Relaxed structures: Bi3AsSe6

Biaxial strain was applied to Bi3AsSe6 in the (0001) plane. Positive strain is tensile. The atoms and the rest of the lattice relaxed, so that the only stress is the imposed one.

Bi3AsSe6 (R3m), -1% biaxial strain in the (0001) plane, relaxed in r2SCAN+D3(BJ) (our DFT code):
{"group": "R3m", "cell": {"a": 4.007, "c": 58.481}, "sites": [["As", "3a", 0, 0, 0.6049], ["Bi", "3a", 0, 0, 0.0007], ["Bi", "3a", 0, 0, 0.1051], ["Bi", "3a", 0, 0, 0.5064], ["Se", "3a", 0, 0, 0.2007], ["Se", "3a", 0, 0, 0.3001], ["Se", "3a", 0, 0, 0.4107], ["Se", "3a", 0, 0, 0.6954], ["Se", "3a", 0, 0, 0.8057], ["Se", "3a", 0, 0, 0.9153]]}

Bi3AsSe6 (R3m), -1% biaxial strain in the (0001) plane, relaxed in rVV10 (our DFT code):
{"group": "R3m", "cell": {"a": 4.104, "c": 57.883}, "sites": [["As", "3a", 0, 0, 0.3961], ["Bi", "3a", 0, 0, 0.4928], ["Bi", "3a", 0, 0, 0.8958], ["Bi", "3a", 0, 0, 0.9984], ["Se", "3a", 0, 0, 0.0864], ["Se", "3a", 0, 0, 0.1943], ["Se", "3a", 0, 0, 0.303], ["Se", "3a", 0, 0, 0.5909], ["Se", "3a", 0, 0, 0.6998], ["Se", "3a", 0, 0, 0.7977]]}

Bi3AsSe6 (R3m), -1% biaxial strain in the (0001) plane, relaxed in LDA (CP2K):
{"group": "R3m", "cell": {"a": 3.985, "c": 55.629}, "sites": [["As", "3a", 0, 0, 0.6039], ["Bi", "3a", 0, 0, 0.0016], ["Bi", "3a", 0, 0, 0.1041], ["Bi", "3a", 0, 0, 0.5076], ["Se", "3a", 0, 0, 0.2037], ["Se", "3a", 0, 0, 0.2997], ["Se", "3a", 0, 0, 0.408], ["Se", "3a", 0, 0, 0.6979], ["Se", "3a", 0, 0, 0.8058], ["Se", "3a", 0, 0, 0.913]]}

Bi3AsSe6 (R3m), +1% biaxial strain in the (0001) plane, relaxed in r2SCAN+D3(BJ) (our DFT code):
{"group": "R3m", "cell": {"a": 4.088, "c": 57.25}, "sites": [["As", "3a", 0, 0, 0.3954], ["Bi", "3a", 0, 0, 0.4934], ["Bi", "3a", 0, 0, 0.895], ["Bi", "3a", 0, 0, 0.9993], ["Se", "3a", 0, 0, 0.0849], ["Se", "3a", 0, 0, 0.1942], ["Se", "3a", 0, 0, 0.3047], ["Se", "3a", 0, 0, 0.5893], ["Se", "3a", 0, 0, 0.6999], ["Se", "3a", 0, 0, 0.7991]]}

Bi3AsSe6 (R3m), +1% biaxial strain in the (0001) plane, relaxed in rVV10 (our DFT code):
{"group": "R3m", "cell": {"a": 4.187, "c": 56.632}, "sites": [["As", "3a", 0, 0, 0.3964], ["Bi", "3a", 0, 0, 0.4926], ["Bi", "3a", 0, 0, 0.8959], ["Bi", "3a", 0, 0, 0.9983], ["Se", "3a", 0, 0, 0.0865], ["Se", "3a", 0, 0, 0.1942], ["Se", "3a", 0, 0, 0.303], ["Se", "3a", 0, 0, 0.5909], ["Se", "3a", 0, 0, 0.6998], ["Se", "3a", 0, 0, 0.7975]]}

Bi3AsSe6 (R3m), +1% biaxial strain in the (0001) plane, relaxed in LDA (CP2K):
{"group": "R3m", "cell": {"a": 4.065, "c": 54.469}, "sites": [["As", "3a", 0, 0, 0.6037], ["Bi", "3a", 0, 0, 0.0016], ["Bi", "3a", 0, 0, 0.104], ["Bi", "3a", 0, 0, 0.5078], ["Se", "3a", 0, 0, 0.2038], ["Se", "3a", 0, 0, 0.2996], ["Se", "3a", 0, 0, 0.408], ["Se", "3a", 0, 0, 0.6978], ["Se", "3a", 0, 0, 0.8058], ["Se", "3a", 0, 0, 0.9128]]}

Bi3AsSe6 (R3m), +2% biaxial strain in the (0001) plane, relaxed in r2SCAN+D3(BJ) (our DFT code):
{"group": "R3m", "cell": {"a": 4.129, "c": 56.61}, "sites": [["As", "3a", 0, 0, 0.3955], ["Bi", "3a", 0, 0, 0.4932], ["Bi", "3a", 0, 0, 0.8951], ["Bi", "3a", 0, 0, 0.9993], ["Se", "3a", 0, 0, 0.085], ["Se", "3a", 0, 0, 0.1941], ["Se", "3a", 0, 0, 0.3047], ["Se", "3a", 0, 0, 0.5893], ["Se", "3a", 0, 0, 0.7], ["Se", "3a", 0, 0, 0.799]]}

Bi3AsSe6 (R3m), +2% biaxial strain in the (0001) plane, relaxed in rVV10 (our DFT code):
{"group": "R3m", "cell": {"a": 4.228, "c": 56.013}, "sites": [["As", "3a", 0, 0, 0.3965], ["Bi", "3a", 0, 0, 0.4925], ["Bi", "3a", 0, 0, 0.896], ["Bi", "3a", 0, 0, 0.9982], ["Se", "3a", 0, 0, 0.0866], ["Se", "3a", 0, 0, 0.1941], ["Se", "3a", 0, 0, 0.303], ["Se", "3a", 0, 0, 0.5909], ["Se", "3a", 0, 0, 0.6998], ["Se", "3a", 0, 0, 0.7974]]}

Bi3AsSe6 (R3m), +2% biaxial strain in the (0001) plane, relaxed in LDA (CP2K):
{"group": "R3m", "cell": {"a": 4.106, "c": 53.896}, "sites": [["As", "3a", 0, 0, 0.3964], ["Bi", "3a", 0, 0, 0.4921], ["Bi", "3a", 0, 0, 0.8961], ["Bi", "3a", 0, 0, 0.9984], ["Se", "3a", 0, 0, 0.0872], ["Se", "3a", 0, 0, 0.1941], ["Se", "3a", 0, 0, 0.3022], ["Se", "3a", 0, 0, 0.592], ["Se", "3a", 0, 0, 0.7004], ["Se", "3a", 0, 0, 0.7961]]}

Bi3AsSe6 (R3m), +2% biaxial strain in the (0001) plane, other dimensions held, relaxed in r2SCAN+D3(BJ) (our DFT code):
{"group": "R3m", "cell": {"a": 4.129, "c": 57.873}, "sites": [["As", "3a", 0, 0, 0.3951], ["Bi", "3a", 0, 0, 0.4937], ["Bi", "3a", 0, 0, 0.8945], ["Bi", "3a", 0, 0, 0.9997], ["Se", "3a", 0, 0, 0.0842], ["Se", "3a", 0, 0, 0.1941], ["Se", "3a", 0, 0, 0.3057], ["Se", "3a", 0, 0, 0.5882], ["Se", "3a", 0, 0, 0.6999], ["Se", "3a", 0, 0, 0.8]]}

Bi3AsSe6 (R3m), +2% biaxial strain in the (0001) plane, other dimensions held, relaxed in rVV10 (our DFT code):
{"group": "R3m", "cell": {"a": 4.228, "c": 57.255}, "sites": [["As", "3a", 0, 0, 0.3961], ["Bi", "3a", 0, 0, 0.4929], ["Bi", "3a", 0, 0, 0.8955], ["Bi", "3a", 0, 0, 0.9986], ["Se", "3a", 0, 0, 0.0859], ["Se", "3a", 0, 0, 0.1941], ["Se", "3a", 0, 0, 0.3038], ["Se", "3a", 0, 0, 0.59], ["Se", "3a", 0, 0, 0.6998], ["Se", "3a", 0, 0, 0.7983]]}

Bi3AsSe6 (R3m), +2% biaxial strain in the (0001) plane, other dimensions held, relaxed in LDA (CP2K):
{"group": "R3m", "cell": {"a": 4.106, "c": 55.047}, "sites": [["As", "3a", 0, 0, 0.3961], ["Bi", "3a", 0, 0, 0.4925], ["Bi", "3a", 0, 0, 0.8956], ["Bi", "3a", 0, 0, 0.9987], ["Se", "3a", 0, 0, 0.0865], ["Se", "3a", 0, 0, 0.1941], ["Se", "3a", 0, 0, 0.303], ["Se", "3a", 0, 0, 0.5911], ["Se", "3a", 0, 0, 0.7003], ["Se", "3a", 0, 0, 0.797]]}
